Relaxed structures: Fm-3m KH(100) on Pm-3m SrTiO3(100)

1 cell of KH(100) on 1 of SrTiO3(100), with [01-1] along [010]; the film is strained by −1.9% and −1.9% in the plane and +0.5% along its normal. The learned potential PET-MAD placed the film on the substrate, for up to three pairs of terminations. DFT then relaxed up to 6 Å on each side of the interface, with the rest of the substrate held and the rest of the film rigid, and the same atoms of each slab alone.

The interface (7 H, 7 K, 15 O, 5 Sr and 5 Ti atoms), relaxed in r2SCAN+rVV10:
39
Lattice="3.902 0 0 0 3.902 0 0 0 50.4" pbc="T T F"
O 1.948 1.948 7.035
Sr 0.004 0.002 7.244
Ti 1.952 1.952 8.936
O 3.901 1.949 8.981
O 1.95 3.9 8.98
O 1.95 1.949 10.947
Sr 0.002 0.001 10.989
O 1.951 0 12.882
O 0 1.951 12.882
Ti 1.951 1.951 12.882
Sr 0 0 14.833
O 1.951 1.951 14.833
O 1.951 0 16.784
O 0 1.951 16.784
Ti 1.951 1.951 16.784
Sr 0 0 18.735
O 1.951 1.951 18.735
O 0.009 1.946 20.68
Ti 1.927 1.969 20.675
O 1.958 3.896 20.68
O 1.972 1.932 22.628
Sr 3.869 0.029 22.661
Ti 1.885 2.013 24.542
O 0.023 1.942 24.577
O 1.961 3.881 24.577
K 3.885 0.017 26.508
H 1.956 1.947 26.522
K 1.954 1.95 29.321
H 0.003 3.9 29.342
H 1.957 1.946 32.145
K 0.006 3.897 32.145
K 1.957 1.946 34.971
H 0.006 3.897 34.971
H 1.957 1.946 37.796
K 0.006 3.897 37.796
H 0.008 0.003 40.605
K 1.962 1.952 40.603
H 1.95 1.948 43.388
K 0.005 3.899 43.438

The strained slab of Fm-3m KH(100) alone (7 H and 7 K atoms), relaxed in r2SCAN+rVV10:
14
Lattice="3.902 0 0 0 3.902 0 0 0 30.24" pbc="T T F"
H 1.944 1.945 6.708
K 0.004 3.896 6.655
K 1.962 1.94 9.49
H 0.004 3.894 9.483
H 1.968 1.935 12.292
K 0.017 3.886 12.292
K 1.968 1.935 15.117
H 0.017 3.886 15.117
H 1.968 1.935 17.942
K 0.017 3.886 17.942
K 1.973 1.941 20.749
H 0.019 3.894 20.751
H 1.96 1.937 23.534
K 0.016 3.888 23.585

The interface (7 H, 7 K, 15 O, 5 Sr and 5 Ti atoms), relaxed in r2SCAN+rVV10:
39
Lattice="3.902 0 0 0 3.902 0 0 0 50.4" pbc="T T F"
O 1.989 0.034 6.709
O 0.046 1.979 6.715
Ti 1.89 1.905 6.803
Sr 3.867 3.886 8.543
O 1.97 1.957 8.643
O 1.979 0.001 10.594
Ti 1.908 1.948 10.611
O 0.022 1.952 10.594
Sr 0 0 12.533
O 1.951 1.951 12.533
O 1.951 0 14.484
O 0 1.951 14.484
Ti 1.951 1.951 14.484
Sr 0 0 16.435
O 1.951 1.951 16.435
O 1.951 0 18.386
O 0 1.951 18.386
Ti 1.951 1.951 18.386
O 1.951 1.951 20.328
Sr 3.901 3.901 20.292
O 1.95 0 22.284
Ti 1.949 1.95 22.321
O 0 1.951 22.284
Sr 3.9 3.9 24.047
O 1.951 1.951 24.243
H 3.9 3.9 26.721
K 1.949 1.948 26.821
H 1.95 1.944 29.636
K 3.901 3.894 29.609
K 1.952 1.941 32.441
H 0.001 3.892 32.441
H 1.952 1.941 35.267
K 0.001 3.892 35.267
K 1.952 1.941 38.092
H 0.001 3.892 38.092
H 1.954 1.95 40.9
K 0.006 3.898 40.899
K 1.951 1.943 43.734
H 3.896 3.894 43.684
